Relaxed surfaces of Na2SnO3 (C2/c)

Miller indices refer to the conventional cell with roughly a = 5.5 Å, b = 9.5 Å, c = 11.0 Å, beta = 99.6°. A slab's termination, or an adsorbate's site, needn't be the most stable one. Unless it was free, the lattice is the bulk crystal's, which may come from another functional.

A (101) slab (40 Na, 60 O and 20 Sn atoms), relaxed in r2SCAN:
120
Lattice="9.5866 0 0 0 13.1543 0 0 0 24.3534" pbc="T T F"
O 5.788 0.647 7.426
O 2.124 0.7 7.366
Na 3.96 2.125 7.417
O 8.739 3.358 7.422
Na 0.836 5.631 7.426
O 8.592 7.225 7.426
O 2.67 7.277 7.366
Na 0.833 8.703 7.417
O 5.641 9.935 7.422
Na 3.957 12.208 7.426
Na 4.043 5.411 7.471
Na 7.216 5.404 7.513
Na 0.75 11.988 7.471
Na 7.164 11.981 7.513
O 8.761 0.71 7.682
Sn 0.764 2.076 7.734
O 5.619 7.287 7.682
Sn 4.029 8.653 7.734
Sn 7.158 2.033 7.762
O 5.793 3.626 7.796
O 2.115 3.68 7.793
Sn 7.222 8.611 7.762
O 8.587 10.203 7.796
O 2.678 10.257 7.793
Na 5.527 0.364 9.819
O 0.912 2.193 9.781
O 7.024 2.187 9.797
O 3.978 5.084 9.802
Na 8.853 6.941 9.819
O 3.881 8.77 9.781
O 7.355 8.764 9.797
O 0.815 11.661 9.802
Na 2.417 0.444 9.866
O 3.963 2.364 9.904
Sn 2.377 3.736 9.875
Sn 5.563 3.715 9.889
Na 8.768 3.75 9.883
Na 2.376 7.021 9.866
O 0.831 8.941 9.904
Sn 2.416 10.313 9.875
Na 5.612 10.327 9.883
Sn 8.817 10.292 9.889
Na 8.851 0.417 10.006
Na 5.529 6.994 10.006
O 6.999 5.228 10.086
O 0.947 5.259 10.067
O 3.846 11.836 10.067
O 7.38 11.805 10.086
O 2.213 3.759 11.968
O 5.725 3.753 11.988
O 2.58 10.336 11.968
O 8.655 10.331 11.988
O 5.605 0.056 12.123
Na 0.759 1.955 12.14
O 8.775 6.633 12.123
Na 4.034 8.532 12.14
Na 4.034 2.017 12.214
Na 7.19 1.986 12.177
O 8.775 3.915 12.23
Sn 0.783 5.274 12.177
Na 3.963 5.274 12.177
Sn 7.179 5.274 12.177
Na 0.759 8.594 12.214
Na 7.19 8.563 12.177
O 5.605 10.492 12.23
Na 0.83 11.851 12.177
Sn 4.011 11.851 12.177
Sn 7.201 11.851 12.177
O 2.58 0.213 12.386
O 8.655 0.218 12.365
O 2.213 6.79 12.386
O 5.725 6.795 12.365
Na 5.529 3.554 14.347
O 0.947 5.29 14.286
O 6.999 5.32 14.267
Na 8.851 10.131 14.347
O 3.846 11.867 14.286
O 7.38 11.897 14.267
O 0.831 1.607 14.449
O 3.963 8.184 14.449
Sn 2.416 0.235 14.478
Na 5.612 0.221 14.47
Sn 8.817 0.257 14.464
Na 2.376 3.528 14.487
Na 8.853 3.607 14.535
Sn 2.377 6.812 14.478
Sn 5.563 6.834 14.464
Na 8.768 6.799 14.47
Na 2.417 10.105 14.487
Na 5.527 10.184 14.535
O 3.881 1.778 14.573
O 7.355 1.785 14.557
O 3.978 5.464 14.552
O 0.912 8.356 14.573
O 7.024 8.362 14.557
O 0.815 12.042 14.552
O 2.678 0.291 16.561
O 8.587 0.345 16.557
Sn 4.029 1.895 16.62
Sn 7.222 1.938 16.591
O 2.115 6.868 16.561
O 5.793 6.923 16.557
Sn 0.764 8.473 16.62
Sn 7.158 8.515 16.591
O 5.619 3.262 16.672
O 8.761 9.839 16.672
Na 7.216 5.145 16.84
Na 7.164 11.722 16.84
O 5.641 0.614 16.932
Na 0.833 1.846 16.937
O 8.592 3.324 16.927
Na 0.836 4.918 16.927
Na 4.043 5.138 16.882
O 8.739 7.191 16.932
Na 3.96 8.423 16.937
O 5.788 9.901 16.927
Na 3.957 11.495 16.927
Na 0.75 11.715 16.882
O 2.67 3.272 16.988
O 2.124 9.849 16.988

A (13-3) slab (40 Na, 60 O and 20 Sn atoms), relaxed in r2SCAN:
120
Lattice="9.5799 0 0 -3.1577 13.1283 0 0 0 24.4107" pbc="T T F"
Na 5.632 0.959 7.445
O 3.793 2.555 7.449
O 7.448 2.574 7.398
Na 5.615 4.04 7.435
Na 5.615 7.49 7.445
O -2.149 9.124 7.394
O 3.768 9.152 7.386
Na 5.6 10.579 7.415
O 0.795 11.802 7.429
Na 2.417 0.739 7.535
Na 8.827 0.713 7.497
O 0.824 5.258 7.453
Na -0.713 7.315 7.507
Na 2.361 7.322 7.503
O 0.825 2.606 7.707
O 0.816 9.152 7.692
Sn -0.773 3.948 7.769
Sn 2.422 3.939 7.789
O 3.772 5.532 7.817
O 7.453 5.539 7.826
Sn -0.792 10.497 7.766
Sn 2.41 10.527 7.756
O -2.156 12.092 7.823
O 3.759 12.134 7.81
O 8.768 0.397 9.83
Na 4.056 2.267 9.843
O -0.911 4.076 9.815
O 2.558 4.089 9.822
O 5.608 7 9.786
O -0.92 10.635 9.805
O 2.55 10.653 9.795
Na 7.167 2.334 9.896
O 5.613 4.271 9.931
Na 0.822 5.635 9.929
Sn 4.018 5.624 9.9
Sn 7.204 5.626 9.904
Na 0.819 8.817 9.946
Na 4.103 8.894 9.888
Na 7.107 8.881 9.895
O 5.601 10.8 9.927
Sn -2.379 12.164 9.915
Na 0.82 12.204 9.893
Sn 4.009 12.182 9.896
Na 0.735 2.311 10.038
O 2.211 0.555 10.108
O 5.74 0.583 10.091
O -0.945 7.136 10.115
O 2.588 7.138 10.116
O 7.357 5.645 12
O 3.869 5.651 12.003
O -2.217 12.196 12.007
O 3.851 12.208 11.989
O 3.98 1.947 12.148
Sn 2.379 0.587 12.199
Sn 5.584 0.6 12.197
Na 8.763 0.579 12.212
Na -0.756 3.84 12.173
Na 2.401 3.878 12.205
Na 5.557 3.916 12.237
Sn -0.783 7.157 12.214
Sn 2.422 7.169 12.212
Na 5.618 7.177 12.199
O 0.818 8.526 12.178
Na -0.687 10.437 12.209
Na 2.33 10.448 12.201
Na 5.612 10.442 12.205
O 0.825 12.358 12.233
O 0.821 5.809 12.262
O 0.932 2.105 12.408
O 7.024 2.111 12.411
O 3.861 8.688 12.404
O 7.372 8.677 12.422
O 2.213 0.618 14.295
O 5.746 0.62 14.296
O -0.939 7.173 14.32
O 2.59 7.201 14.303
Na 4.066 5.446 14.373
Sn 0.783 2.132 14.511
Na 3.979 2.122 14.482
Sn 7.177 2.131 14.507
O -0.812 3.485 14.479
Na 7.214 5.423 14.515
Na 0.824 8.681 14.518
Sn 4.023 8.72 14.496
Sn 7.214 8.703 14.515
O 5.623 10.084 14.484
Na -2.46 11.991 14.522
Na 4.116 12.003 14.516
Na 0.825 12.068 14.465
O 8.773 0.757 14.625
O 2.244 3.668 14.588
O 5.712 3.681 14.595
Na 0.745 5.49 14.568
O 5.613 7.36 14.581
O -0.907 10.232 14.616
O 2.564 10.25 14.606
O 1.029 2.224 16.593
O 6.928 2.217 16.584
Sn 2.379 3.818 16.622
Sn 5.575 3.808 16.642
O 3.8 8.793 16.588
O 7.464 8.75 16.601
Sn 2.435 10.387 16.645
O 3.976 5.15 16.704
Sn -0.766 10.358 16.655
O 0.827 11.732 16.718
Na 2.441 0.434 16.907
Na 5.514 0.442 16.904
Na 2.384 7.018 16.876
Na 5.554 7.044 16.914
Na 8.766 0.266 16.965
O 3.977 2.498 16.958
Na -0.814 3.716 16.975
O 1.008 5.202 16.962
O 6.933 5.182 17.013
Na -0.831 6.797 16.966
O 0.848 9.082 16.982
Na 5.624 10.305 16.996
O -2.125 11.733 17.024
O 3.792 11.76 17.017
